Relaxed point defects in AgPS (Pbcn)

Each is one defect in a periodic cell, named by the atoms that it adds and removes. Nearby atoms may have rearranged, and its site needn't be the most stable one. Unless it was free, the lattice is the bulk crystal's, which may come from another functional.

One interstitial Ag atom (Ag33P32S32, charge +1), loosely relaxed in r2SCAN:
97
Lattice="0 -13.305 0 0 -6.6525 -12.1984 12.3206 -6.6525 0" pbc="T T T"
S 10.416 -14.911 -12.161
S 10.389 -21.642 -12.083
S 8.076 -18.316 -12.142
S 8.102 -11.686 -12.145
P 6.165 -22.247 -11.834
P 0.043 -18.886 -11.807
P 6.15 -15.601 -11.809
Ag 4.369 -12.473 -11.835
P 0.006 -12.264 -11.811
Ag 4.375 -19.157 -11.659
Ag 1.772 -15.796 -11.738
Ag 1.803 -9.168 -11.716
Ag 10.539 -15.79 -9.667
Ag 10.54 -22.417 -9.565
Ag 7.967 -19.145 -9.622
Ag 7.906 -12.424 -9.643
P 6.135 -8.921 -9.556
P 12.317 -18.898 -9.525
P 6.187 -15.572 -9.52
P 0.004 -5.596 -9.527
S 4.154 -11.668 -9.34
S 4.228 -18.236 -9.218
S 1.929 -14.977 -9.245
S 1.918 -8.323 -9.233
S 10.393 -18.263 -9.061
S 8.12 -14.913 -9.114
S 10.389 -11.616 -9.088
S 8.07 -21.631 -9.047
P 6.184 -17.668 -8.776
P 0.02 -14.327 -8.752
P 12.316 -14.338 -8.778
P 6.059 -11.023 -8.839
Ag 4.351 -7.426 -8.792
Ag 4.368 -14.132 -8.694
Ag 1.784 -10.806 -8.711
Ag 1.763 -17.439 -8.641
Ag 10.673 -10.709 -6.695
Ag 10.541 -17.479 -6.55
Ag 8.006 -14.288 -6.579
P 6.049 -11.055 -6.571
Ag 7.922 -20.895 -6.532
P 6.202 -17.708 -6.493
P 0.07 -14.303 -6.467
P 12.306 -14.343 -6.487
S 8.008 -11.74 -6.315
S 4.187 -8.265 -6.266
S 4.268 -14.997 -6.197
S 1.968 -11.574 -6.199
S 1.931 -4.991 -6.167
S 10.453 -21.568 -5.956
S 8.116 -18.377 -6.049
S 10.396 -14.995 -5.985
Ag 1.821 -15.808 -5.652
P 6.184 -15.624 -5.717
Ag 4.321 -12.516 -5.654
P 12.317 -12.262 -5.719
P 0.054 -12.22 -5.719
P 6.055 -8.969 -5.738
Ag 1.794 -9.096 -5.649
Ag 4.385 -5.806 -5.638
Ag 8.687 -10.207 -4.574
Ag 7.986 -19.144 -3.549
Ag 10.59 -15.85 -3.511
Ag 10.95 -9.186 -3.486
P 6.203 -15.63 -3.435
P 0.055 -12.207 -3.43
P 6.022 -8.943 -3.423
P 0.015 -5.628 -3.425
S 4.238 -4.997 -3.155
S 2.04 -14.968 -3.137
Ag 7.939 -12.579 -3.113
S 4.196 -11.728 -3.13
S 1.924 -8.321 -3.138
S 8.149 -15.044 -2.964
S 8.003 -8.358 -3.003
S 10.429 -18.321 -2.945
S 10.432 -11.614 -2.864
P 6.18 -17.708 -2.688
P 6.086 -11.029 -2.653
P 0.004 -7.709 -2.653
P 0.163 -14.264 -2.624
Ag 4.441 -14.193 -2.582
Ag 1.788 -4.149 -2.603
Ag 1.835 -10.788 -2.545
Ag 4.307 -7.447 -2.519
Ag 10.545 -17.467 -0.455
Ag 7.978 -14.158 -0.451
Ag 7.948 -7.517 -0.461
P 12.309 -14.35 -0.365
P 6.136 -11.039 -0.353
P 6.184 -4.387 -0.403
P 0.053 -1.007 -0.354
Ag 10.543 -10.747 -0.301
S 4.244 -14.965 -0.092
S 1.976 -11.617 -0.061
S 4.226 -8.321 -0.052
S 1.925 -4.985 -0.116

One interstitial Ag atom (Ag33P32S32, charge -1), loosely relaxed in r2SCAN:
97
Lattice="0 -13.305 0 0 -6.6525 -12.1984 12.3206 -6.6525 0" pbc="T T T"
S 8.052 -18.413 -12.16
S 10.379 -21.712 -12.123
S 10.342 -15.002 -12.133
S 8.064 -11.746 -12.007
P 12.283 -25.612 -11.842
P 6.116 -22.389 -11.821
Ag 4.376 -19.211 -11.777
P 12.286 -18.959 -11.812
Ag 1.72 -15.88 -11.759
P 6.126 -15.657 -11.841
Ag 1.749 -9.223 -11.828
Ag 4.31 -12.593 -11.701
Ag 10.517 -22.452 -9.598
Ag 7.949 -19.119 -9.581
Ag 10.581 -15.819 -9.644
P 6.183 -15.613 -9.573
P 12.297 -12.269 -9.562
P 6.128 -8.922 -9.57
P 12.278 -18.924 -9.526
Ag 7.884 -12.474 -9.507
S 4.244 -18.297 -9.285
S 1.904 -14.985 -9.273
S 1.923 -8.345 -9.31
S 8.131 -14.993 -9.187
S 4.152 -11.595 -9.243
S 8.073 -21.623 -9.085
S 10.371 -18.279 -9.016
S 10.391 -11.637 -9.032
Ag 4.388 -14.097 -8.866
P 12.316 -21.001 -8.771
Ag 1.801 -17.492 -8.77
P 6.082 -10.978 -8.79
P 0.025 -7.692 -8.796
P 6.159 -17.673 -8.737
Ag 1.723 -10.811 -8.668
Ag 4.34 -7.477 -8.72
Ag 8.07 -13.851 -6.802
Ag 7.865 -20.686 -6.65
Ag 10.662 -10.701 -6.592
P 12.315 -20.954 -6.488
P 6.135 -17.565 -6.458
Ag 10.454 -17.41 -6.452
P 6.111 -10.864 -6.538
P 0.02 -7.642 -6.516
S 4.287 -14.805 -6.346
S 1.972 -4.902 -6.252
S 1.912 -11.584 -6.177
S 4.177 -8.106 -6.176
S 10.358 -21.548 -6.088
S 10.386 -14.871 -6.079
S 8.092 -11.346 -6.1
S 8.041 -18.259 -5.968
P 6.26 -15.352 -5.886
P 12.305 -18.869 -5.726
Ag 1.878 -15.7 -5.686
Ag 1.808 -9.091 -5.69
P 6.077 -8.804 -5.743
P 0.066 -5.549 -5.748
Ag 4.403 -12.371 -5.605
Ag 4.398 -5.625 -5.466
Ag 7.055 -12.732 -4.269
Ag 10.632 -15.865 -3.666
P 6.165 -14.954 -3.714
Ag 10.447 -9.024 -3.628
Ag 7.745 -19.135 -3.435
P 12.264 -18.917 -3.43
P 6.122 -8.91 -3.448
P 0.123 -5.565 -3.448
S 1.89 -14.965 -3.16
S 4.116 -11.526 -3.121
S 1.911 -8.386 -3.142
S 10.333 -18.288 -3.011
S 10.541 -11.502 -2.97
S 8.064 -8.314 -2.993
S 4.128 -5.189 -2.975
Ag 9.273 -13.524 -2.861
S 7.995 -15.537 -2.811
P 12.282 -21.009 -2.691
P 6.096 -11.002 -2.718
P 0.018 -7.664 -2.708
Ag 1.901 -4.121 -2.612
P 6.041 -17.64 -2.547
Ag 1.685 -10.825 -2.521
Ag 4.318 -7.599 -2.502
Ag 4.21 -14.039 -2.443
Ag 10.436 -17.568 -0.481
Ag 7.876 -7.521 -0.514
P 12.289 -14.386 -0.389
Ag 7.88 -14.246 -0.431
P 6.14 -11.078 -0.422
Ag 10.481 -10.839 -0.363
P 12.276 -7.742 -0.401
P 6.117 -4.551 -0.386
S 4.203 -15.047 -0.082
S 1.908 -11.706 -0.078
S 4.18 -8.425 -0.056
S 1.891 -5.06 -0.09

One interstitial Ag atom (Ag33P32S32, charge -3), loosely relaxed in r2SCAN:
97
Lattice="0 -13.305 0 0 -6.6525 -12.1984 12.3206 -6.6525 0" pbc="T T T"
S 10.399 -21.723 -12.148
P 6.26 -18.073 -12.125
S 10.381 -15.071 -12.093
S 8.143 -12.016 -12.101
P 6.21 -22.354 -11.947
Ag 1.786 -15.939 -11.88
P 6.204 -11.268 -11.871
P 12.305 -25.643 -11.757
P 12.312 -18.977 -11.812
S 8.244 -18.638 -11.839
Ag 1.819 -9.217 -11.819
P 6.236 -15.903 -11.695
Ag 4.369 -19.492 -11.393
Ag 10.576 -22.453 -9.651
P 6.216 -8.943 -9.699
Ag 10.588 -15.822 -9.596
P 6.209 -11.159 -9.566
P 6.18 -15.65 -9.471
P 0.022 -12.279 -9.517
P 12.319 -12.283 -9.477
Ag 8.185 -12.684 -9.439
S 4.154 -11.66 -9.373
Ag 7.915 -19.173 -9.345
S 1.877 -15.078 -9.306
Ag 4.293 -14.161 -9.258
S 1.924 -8.339 -9.277
S 8.146 -21.694 -9.153
S 4.158 -18.316 -9.02
S 10.456 -18.292 -8.952
S 8.138 -15.139 -8.947
S 10.446 -11.595 -8.927
P 0.014 -14.346 -8.759
Ag 4.454 -7.554 -8.783
P 0.023 -7.705 -8.729
P 6.103 -17.694 -8.638
Ag 1.745 -17.501 -8.564
Ag 1.737 -10.785 -8.613
Ag 4.315 -12.552 -6.928
Ag 8.012 -20.527 -6.749
Ag 7.855 -13.886 -6.659
P 6.204 -10.683 -6.693
Ag 10.571 -17.307 -6.461
P 0.005 -14.269 -6.46
P 6.187 -17.568 -6.396
S 4.164 -14.977 -6.352
Ag 10.447 -10.747 -6.351
P 0.039 -7.624 -6.435
S 4.245 -8.017 -6.286
S 1.934 -11.519 -6.087
S 1.935 -4.893 -6.084
S 10.388 -21.515 -6.036
S 8.147 -18.113 -5.982
S 10.402 -14.823 -6.022
S 8.022 -11.5 -5.929
P 6.219 -8.617 -5.875
P 6.111 -15.442 -5.826
P 0 -12.176 -5.678
P 0.006 -5.53 -5.669
Ag 1.786 -15.696 -5.582
Ag 1.934 -8.992 -5.594
Ag 4.458 -5.666 -5.352
Ag 4.907 -11.263 -4.706
P 6.135 -15.525 -3.566
P 6.135 -8.966 -3.643
Ag 7.71 -19.043 -3.53
Ag 10.505 -15.766 -3.536
Ag 10.439 -9.08 -3.493
P 12.304 -18.846 -3.362
Ag 7.737 -12.276 -3.374
P 12.308 -12.21 -3.377
S 8.089 -14.809 -3.237
S 1.915 -14.891 -3.093
S 1.977 -8.242 -3.066
S 8.076 -8.17 -3.149
S 10.369 -11.599 -2.965
S 4.202 -4.848 -2.953
S 10.369 -18.24 -2.945
Ag 4.619 -7.313 -2.751
P 12.287 -20.964 -2.659
Ag 4.454 -14.027 -2.732
P 0.013 -7.678 -2.68
P 6.188 -17.443 -2.571
Ag 1.771 -4.072 -2.586
Ag 1.793 -10.732 -2.517
S 4.263 -11.583 -2.407
P 6.279 -10.82 -2.099
Ag 7.957 -14.289 -0.736
Ag 7.85 -7.83 -0.645
Ag 10.462 -17.59 -0.374
P 12.318 -14.411 -0.394
Ag 10.464 -10.918 -0.437
P 12.297 -7.761 -0.356
S 4.264 -15.136 -0.246
S 4.32 -8.646 -0.093
S 1.914 -5.068 -0.104
S 1.929 -11.804 -0.014
Ag 4.303 -6.149 -0.018

One interstitial Ag atom (Ag33P32S32, charge -2, atomic moments summing to 0.5 μB), loosely relaxed in r2SCAN:
97
Lattice="0 -13.305 0 0 -6.6525 -12.1984 12.3206 -6.6525 0" pbc="T T T"
Ag 4.264 -12.748 -12.171
S 10.391 -21.678 -12.131
S 10.391 -15.041 -12.084
S 8.163 -11.855 -12.121
P 6.186 -11.177 -11.96
P 6.197 -22.26 -11.907
S 8.231 -18.568 -11.892
Ag 1.74 -15.92 -11.856
P 12.315 -25.625 -11.763
P 12.308 -18.947 -11.807
Ag 1.847 -9.171 -11.812
P 6.249 -15.804 -11.716
Ag 4.404 -19.342 -11.428
P 6.187 -11.175 -9.652
P 6.182 -8.957 -9.656
Ag 10.53 -22.456 -9.638
Ag 10.607 -15.841 -9.597
P 6.204 -15.669 -9.484
Ag 8.163 -12.672 -9.473
P 0.01 -12.29 -9.513
P 0.006 -5.635 -9.482
Ag 7.952 -19.2 -9.375
S 4.143 -11.695 -9.411
S 1.857 -15.104 -9.296
Ag 4.27 -14.218 -9.331
S 1.94 -8.347 -9.256
S 8.106 -21.708 -9.074
S 4.196 -18.34 -9.046
S 10.44 -18.303 -8.958
S 8.148 -15.129 -8.961
S 10.444 -11.61 -8.949
P 12.313 -21.016 -8.758
P 6.144 -17.72 -8.655
P 0.032 -7.714 -8.732
Ag 4.424 -7.571 -8.711
Ag 1.771 -17.532 -8.564
Ag 1.74 -10.801 -8.63
Ag 4.359 -12.653 -7.019
Ag 7.987 -20.623 -6.665
Ag 7.862 -13.942 -6.651
P 6.187 -10.728 -6.65
Ag 10.564 -17.333 -6.455
P 0.004 -14.296 -6.457
P 6.21 -17.604 -6.405
Ag 10.455 -10.777 -6.388
P 0.035 -7.646 -6.44
S 4.186 -15.031 -6.349
S 4.273 -8.058 -6.176
S 1.95 -11.566 -6.107
S 1.945 -4.918 -6.09
S 10.391 -21.557 -6.016
S 8.153 -18.187 -5.977
S 10.399 -14.848 -6.022
S 8.023 -11.55 -5.948
P 6.131 -15.484 -5.809
P 0.005 -12.2 -5.688
P 6.215 -8.724 -5.731
P 0.01 -5.551 -5.682
Ag 1.791 -15.723 -5.583
Ag 1.914 -9.043 -5.626
Ag 4.455 -5.654 -5.375
Ag 4.683 -11.277 -4.813
Ag 7.78 -19.023 -3.48
Ag 10.521 -15.765 -3.54
P 6.14 -15.541 -3.545
Ag 7.827 -12.333 -3.467
Ag 10.466 -9.091 -3.49
P 12.297 -18.862 -3.38
P 12.312 -12.21 -3.392
P 6.16 -8.906 -3.45
S 8.097 -14.845 -3.201
S 1.924 -14.893 -3.105
S 1.957 -8.261 -3.089
S 10.379 -11.596 -2.955
S 8.099 -8.173 -3.016
S 4.205 -4.869 -2.979
S 10.37 -18.237 -2.945
P 12.299 -20.966 -2.657
Ag 4.441 -14.03 -2.743
P 0.006 -7.665 -2.678
P 6.178 -17.471 -2.558
Ag 4.492 -7.341 -2.645
Ag 1.779 -4.076 -2.608
S 4.247 -11.55 -2.48
Ag 1.714 -10.718 -2.476
P 6.286 -10.894 -2.29
Ag 7.969 -14.265 -0.72
Ag 7.884 -7.657 -0.509
Ag 10.53 -17.525 -0.395
P 12.309 -14.374 -0.391
Ag 10.486 -10.875 -0.43
P 12.31 -7.741 -0.356
S 4.266 -15.016 -0.221
P 6.289 -11.292 -0.056
S 4.313 -8.606 -0.085
S 1.898 -5.02 -0.115
S 1.939 -11.768 -0.022

One interstitial P atom (Ag32P33S32, charge +1), loosely relaxed in r2SCAN:
97
Lattice="0 -13.305 0 0 -6.6525 -12.1984 12.3206 -6.6525 0" pbc="T T T"
S 8.167 -18.287 -12.153
S 10.334 -15.047 -12.146
S 8.067 -11.732 -12.124
S 10.427 -21.559 -12.045
P 6.188 -22.307 -11.813
Ag 4.643 -19.206 -11.756
P 6.166 -15.576 -11.83
P 0.029 -12.206 -11.807
P 11.777 -25.552 -11.651
Ag 1.877 -15.558 -11.686
Ag 4.312 -12.437 -11.715
Ag 1.706 -9.084 -11.658
P 1.428 -17.958 -11.549
Ag 7.935 -19.126 -9.681
Ag 10.446 -15.867 -9.665
Ag 7.928 -12.482 -9.596
Ag 10.502 -22.367 -9.541
P 6.128 -15.571 -9.535
P 0.021 -12.251 -9.511
P 6.149 -8.956 -9.529
P 11.947 -12.301 -9.424
S 4.253 -18.362 -9.321
S 4.188 -11.642 -9.223
S 1.821 -8.197 -9.215
S 8.062 -21.589 -9.052
S 1.932 -15.08 -9.098
S 10.4 -18.331 -9.041
S 8.06 -14.963 -9.048
Ag 1.748 -17.817 -8.911
P 6.156 -17.666 -8.802
S 10.178 -11.495 -8.791
P 6.134 -11.04 -8.774
P 12.179 -14.408 -8.714
P 0.038 -14.347 -8.72
Ag 1.777 -10.714 -8.704
Ag 4.332 -14.121 -8.646
Ag 4.378 -7.505 -8.637
Ag 7.896 -20.804 -6.564
Ag 10.519 -17.468 -6.56
P 6.152 -17.689 -6.506
Ag 7.915 -14.153 -6.539
P 6.137 -11.033 -6.496
P 12.308 -20.979 -6.436
P 12.233 -14.371 -6.448
Ag 10.511 -10.715 -6.287
S 1.894 -4.974 -6.31
S 4.203 -15.02 -6.161
S 1.945 -11.609 -6.198
S 4.197 -8.296 -6.17
S 10.36 -21.53 -5.956
S 8.068 -18.326 -6.049
S 8.047 -11.663 -6.002
S 10.319 -14.992 -5.945
Ag 4.351 -12.533 -5.784
P 6.136 -15.615 -5.71
P 12.314 -12.264 -5.73
P 0.022 -12.234 -5.716
Ag 1.743 -9.138 -5.667
P 6.121 -8.947 -5.733
Ag 4.321 -5.786 -5.684
Ag 1.745 -15.833 -5.551
Ag 7.926 -19.17 -3.563
Ag 7.98 -12.538 -3.543
Ag 10.573 -9.168 -3.501
P 6.176 -8.949 -3.455
Ag 10.515 -15.785 -3.446
P 6.158 -15.627 -3.417
P 0 -12.241 -3.427
P 0.042 -5.631 -3.445
S 4.337 -11.698 -3.267
S 4.221 -5.025 -3.167
S 1.91 -14.97 -3.079
S 1.924 -8.397 -3.126
S 10.379 -18.287 -3.02
S 10.436 -11.661 -2.979
S 8.111 -8.328 -3.009
S 8.08 -14.989 -2.925
P 6.158 -17.719 -2.682
P 6.22 -11.029 -2.72
P 0.011 -7.711 -2.666
Ag 4.368 -7.505 -2.654
P 12.314 -20.967 -2.633
Ag 4.402 -14.162 -2.552
Ag 1.928 -10.845 -2.632
Ag 1.813 -4.168 -2.624
Ag 10.284 -17.273 -0.663
S 2.37 -12.42 -0.7
Ag 10.571 -10.821 -0.512
Ag 7.963 -7.538 -0.52
Ag 7.951 -14.15 -0.421
P 6.247 -11.014 -0.423
P 0.016 -7.627 -0.379
P 6.159 -4.428 -0.383
P 12.24 -7.607 -0.333
S 4.27 -15.044 -0.064
S 4.259 -8.272 -0.141
S 1.938 -4.881 -0.086

One interstitial P atom (Ag32P33S32, charge -1), loosely relaxed in r2SCAN:
97
Lattice="0 -13.305 0 0 -6.6525 -12.1984 12.3206 -6.6525 0" pbc="T T T"
S 10.342 -21.58 -12.17
S 4.191 -21.513 -12.12
S 8.114 -18.211 -12.074
S 8.134 -11.419 -12.092
Ag 4.437 -18.885 -11.951
S 10.498 -14.961 -12.038
P 6.141 -22.15 -11.868
P 0.042 -18.856 -11.867
P 12.28 -18.869 -11.884
Ag 4.39 -12.362 -11.766
Ag 1.809 -15.689 -11.722
P 6.272 -15.303 -11.676
Ag 1.789 -9.166 -11.681
Ag 10.476 -22.348 -9.678
Ag 7.915 -19.088 -9.656
P 12.286 -18.873 -9.59
Ag 7.988 -12.441 -9.648
P 6.188 -8.877 -9.587
P 0.005 -5.544 -9.554
Ag 10.523 -15.756 -9.543
S 4.242 -18.202 -9.385
P 6.196 -15.457 -9.445
S 4.2 -11.586 -9.294
S 1.912 -14.907 -9.222
S 1.905 -8.23 -9.234
S 10.37 -18.246 -9.098
S 10.411 -11.529 -9.11
S 8.086 -21.543 -9.011
S 8.136 -14.882 -8.936
P 6.153 -10.969 -8.86
P 12.283 -20.957 -8.81
P 6.154 -17.598 -8.818
P 12.298 -14.28 -8.759
Ag 1.746 -10.724 -8.829
Ag 4.403 -7.365 -8.806
Ag 1.818 -17.414 -8.726
Ag 4.368 -14.025 -8.559
Ag 10.451 -17.449 -6.587
P 6.139 -11.056 -6.633
Ag 10.534 -10.832 -6.577
P 12.223 -20.996 -6.518
P 6.115 -17.702 -6.538
P 12.301 -14.36 -6.473
Ag 7.871 -20.901 -6.394
Ag 7.931 -14.143 -6.412
S 1.798 -11.636 -6.351
S 4.163 -8.325 -6.386
S 1.933 -5.033 -6.223
S 8.032 -18.355 -6.064
S 4.202 -14.982 -6.114
S 8.063 -11.622 -6.091
S 10.339 -21.67 -5.963
S 10.382 -14.985 -5.975
Ag 1.704 -15.848 -5.851
P 12.236 -18.918 -5.772
Ag 4.304 -12.453 -5.813
P 6.132 -15.644 -5.717
P 12.318 -12.28 -5.735
P 6.013 -9.028 -5.722
Ag 4.359 -5.879 -5.683
Ag 1.792 -9.166 -5.63
Ag 7.875 -19.368 -3.658
Ag 7.711 -12.497 -3.687
P 4.106 -11.314 -3.601
P 5.305 -9.478 -3.607
P 12.283 -18.93 -3.474
P 12.286 -12.288 -3.459
Ag 10.474 -15.865 -3.44
P 6.173 -15.781 -3.444
S 1.827 -15.095 -3.308
Ag 10.52 -9.184 -3.334
S 4.237 -5.059 -3.166
S 10.34 -11.702 -3.059
S 1.857 -8.354 -3.126
S 10.326 -18.379 -3.016
S 8.051 -15.02 -2.985
P 12.311 -21.006 -2.686
P 6.201 -17.836 -2.694
P 12.263 -14.373 -2.697
Ag 1.857 -10.931 -2.725
P 7.128 -10.128 -2.565
S 8.232 -8.343 -2.621
Ag 4.331 -7.49 -2.587
Ag 1.774 -4.236 -2.601
Ag 4.12 -14.784 -2.519
S 5.361 -12.599 -2.525
Ag 10.604 -17.399 -0.597
Ag 7.877 -14.001 -0.553
Ag 10.49 -10.774 -0.593
P 12.283 -14.313 -0.41
P 6.312 -10.649 -0.446
P 6.185 -4.305 -0.417
P 0.072 -0.999 -0.384
Ag 8.142 -7.255 -0.241
S 1.941 -11.511 -0.146
S 1.909 -4.959 -0.115
S 4.317 -8.186 -0.042

One interstitial P atom (Ag32P33S32, charge -3), loosely relaxed in r2SCAN:
97
Lattice="0 -13.305 0 0 -6.6525 -12.1984 12.3206 -6.6525 0" pbc="T T T"
S 10.401 -21.48 -12.153
S 10.437 -14.802 -12.128
S 8.073 -18.154 -12.006
P 6.161 -15.28 -12.047
P 6.098 -22.021 -11.877
S 8.083 -11.389 -11.934
P 0.051 -18.82 -11.79
P 0.022 -12.165 -11.762
Ag 1.869 -9.034 -11.788
Ag 1.863 -15.662 -11.696
Ag 4.41 -12.401 -11.661
Ag 4.474 -18.859 -11.442
P 6.166 -15.516 -9.841
Ag 10.535 -22.316 -9.668
Ag 10.435 -15.783 -9.593
P 6.057 -8.658 -9.642
Ag 7.808 -18.968 -9.465
S 8.103 -14.716 -9.547
P 0.034 -12.181 -9.46
P 0.009 -5.536 -9.47
Ag 7.872 -12.188 -9.382
S 4.179 -11.559 -9.264
S 1.85 -8.256 -9.276
S 8.045 -21.486 -9.18
S 1.978 -14.935 -9.185
S 10.403 -18.257 -9.031
S 4.329 -18.013 -9.03
S 10.425 -11.479 -9.044
P 0.049 -14.291 -8.759
P 12.251 -14.307 -8.782
Ag 4.532 -14.061 -8.76
Ag 4.329 -7.16 -8.778
P 6.004 -10.675 -8.708
Ag 1.846 -17.447 -8.567
Ag 1.833 -10.743 -8.591
P 6.316 -17.385 -8.415
Ag 8.105 -15.161 -7.022
Ag 8.032 -20.928 -6.663
S 6.994 -12.771 -6.637
P 5.198 -10.26 -6.589
Ag 10.393 -17.504 -6.495
P 0.073 -14.371 -6.467
P 12.292 -14.392 -6.475
Ag 10.471 -10.999 -6.458
S 4.097 -8.471 -6.541
S 4.348 -15.192 -6.282
P 6.13 -18.155 -6.229
S 1.967 -11.758 -6.107
S 2.022 -5.138 -6.095
S 10.505 -21.727 -6.037
S 10.383 -14.979 -5.895
Ag 1.768 -9.238 -5.886
S 8.125 -18.597 -5.761
Ag 1.9 -15.888 -5.796
P 6.182 -16.018 -5.712
P 0.003 -12.27 -5.709
P 0.055 -5.662 -5.683
P 8.235 -11.457 -5.581
P 7.055 -9.597 -5.609
Ag 4.734 -12.791 -5.37
Ag 4.38 -6.249 -5.306
Ag 10.627 -9.185 -3.524
P 6.376 -9.103 -3.52
Ag 10.57 -15.816 -3.397
P 6.145 -15.692 -3.446
P 0.023 -12.26 -3.421
P 0.068 -5.625 -3.388
Ag 7.929 -19.216 -3.266
Ag 8.02 -12.543 -3.341
S 1.959 -14.983 -3.216
S 1.938 -8.391 -3.24
S 4.275 -11.626 -3.133
S 8.091 -15.053 -2.979
S 10.435 -18.304 -2.87
S 8.244 -8.416 -2.874
S 4.219 -5.09 -2.902
S 10.522 -11.64 -2.785
Ag 4.513 -7.67 -2.83
P 0.061 -14.34 -2.684
Ag 4.406 -14.149 -2.711
P 0.075 -7.704 -2.656
P 6.217 -11.094 -2.555
Ag 1.833 -10.854 -2.557
Ag 1.829 -4.13 -2.582
P 6.149 -17.705 -2.544
Ag 7.911 -13.926 -0.6
Ag 8.008 -7.133 -0.568
Ag 10.567 -17.339 -0.367
P 0.043 -7.6 -0.355
P 0.052 -0.943 -0.396
P 6.175 -10.805 -0.349
Ag 10.508 -10.67 -0.265
S 4.186 -8.125 -0.312
P 6.151 -4.219 -0.289
S 4.201 -14.656 -0.139
S 1.935 -4.879 -0.052
S 1.978 -11.517 -0.023

One interstitial S atom (Ag32P32S33, charge +2), loosely relaxed in r2SCAN:
97
Lattice="0 -13.305 0 0 -6.6525 -12.1984 12.3206 -6.6525 0" pbc="T T T"
S 10.37 -21.611 -12.083
S 8.104 -18.292 -12.077
S 10.38 -14.849 -12.075
S 8.111 -11.61 -12.147
P 6.117 -22.188 -11.869
Ag 4.4 -12.504 -11.885
P 0.044 -18.886 -11.799
P 12.312 -18.892 -11.786
P 6.148 -15.583 -11.813
Ag 1.776 -15.789 -11.72
Ag 1.787 -9.168 -11.689
Ag 4.387 -19.127 -11.64
Ag 10.55 -15.809 -9.683
Ag 7.846 -12.371 -9.719
Ag 10.549 -22.464 -9.633
Ag 7.961 -19.188 -9.578
P 6.071 -8.887 -9.594
P 12.294 -18.887 -9.498
P 6.185 -15.562 -9.519
P 0.001 -5.599 -9.496
S 4.026 -11.696 -9.432
S 4.24 -18.23 -9.197
S 1.908 -14.996 -9.229
S 8.115 -14.868 -9.161
S 1.924 -8.326 -9.21
S 8.035 -21.698 -9.1
S 10.375 -18.247 -9.029
S 10.407 -11.613 -9.007
P 5.9 -11.014 -8.924
P 6.195 -17.665 -8.754
P 0.003 -14.334 -8.746
Ag 4.348 -14.13 -8.694
Ag 1.744 -10.787 -8.652
P 0.012 -7.685 -8.737
Ag 4.342 -7.404 -8.66
Ag 1.764 -17.433 -8.576
S 7.842 -11.813 -6.79
P 5.864 -11.032 -6.678
Ag 7.928 -20.838 -6.648
Ag 8.036 -14.397 -6.631
Ag 10.847 -10.648 -6.633
P 6.21 -17.715 -6.461
Ag 10.518 -17.435 -6.526
P 0.046 -14.289 -6.456
P 0.018 -7.677 -6.428
S 4.274 -14.974 -6.198
S 1.951 -11.538 -6.163
S 4.273 -8.316 -6.184
S 2.047 -5.037 -6.163
S 10.438 -21.536 -5.973
S 8.122 -18.376 -5.999
S 10.418 -14.959 -5.919
Ag 1.818 -15.841 -5.706
P 6.182 -15.619 -5.705
P 0.038 -12.201 -5.712
P 6.194 -9.018 -5.735
P 0.104 -5.582 -5.677
Ag 4.266 -12.524 -5.562
Ag 1.829 -9.073 -5.559
Ag 4.456 -5.865 -5.577
S 8.693 -11.067 -5.115
Ag 10.592 -9.166 -3.567
Ag 7.98 -19.152 -3.483
Ag 10.613 -15.799 -3.467
P 6.18 -15.599 -3.422
P 0.018 -12.248 -3.417
P 6.203 -8.994 -3.425
P 0.099 -5.591 -3.349
S 1.927 -14.998 -3.185
Ag 8.063 -12.568 -3.221
S 4.221 -11.655 -3.1
S 1.973 -8.351 -3.064
S 4.252 -5.019 -3.12
S 8.117 -8.334 -2.95
S 10.422 -18.266 -2.935
S 8.13 -15.025 -2.947
P 6.181 -17.681 -2.679
P 0.036 -14.343 -2.663
S 10.575 -11.564 -2.731
Ag 4.376 -14.142 -2.625
P 6.156 -11.071 -2.624
P 0.064 -7.684 -2.614
Ag 4.443 -7.496 -2.581
Ag 1.789 -10.815 -2.509
Ag 1.864 -4.101 -2.487
Ag 10.585 -17.421 -0.458
Ag 7.938 -14.089 -0.504
Ag 7.882 -7.435 -0.525
P 6.18 -4.344 -0.401
P 12.304 -14.329 -0.325
P 6.172 -11.029 -0.333
Ag 10.537 -10.675 -0.255
P 0.018 -1.018 -0.345
S 4.192 -14.919 -0.13
S 4.223 -8.335 -0.096
S 1.917 -4.986 -0.078
S 1.972 -11.605 -0.04
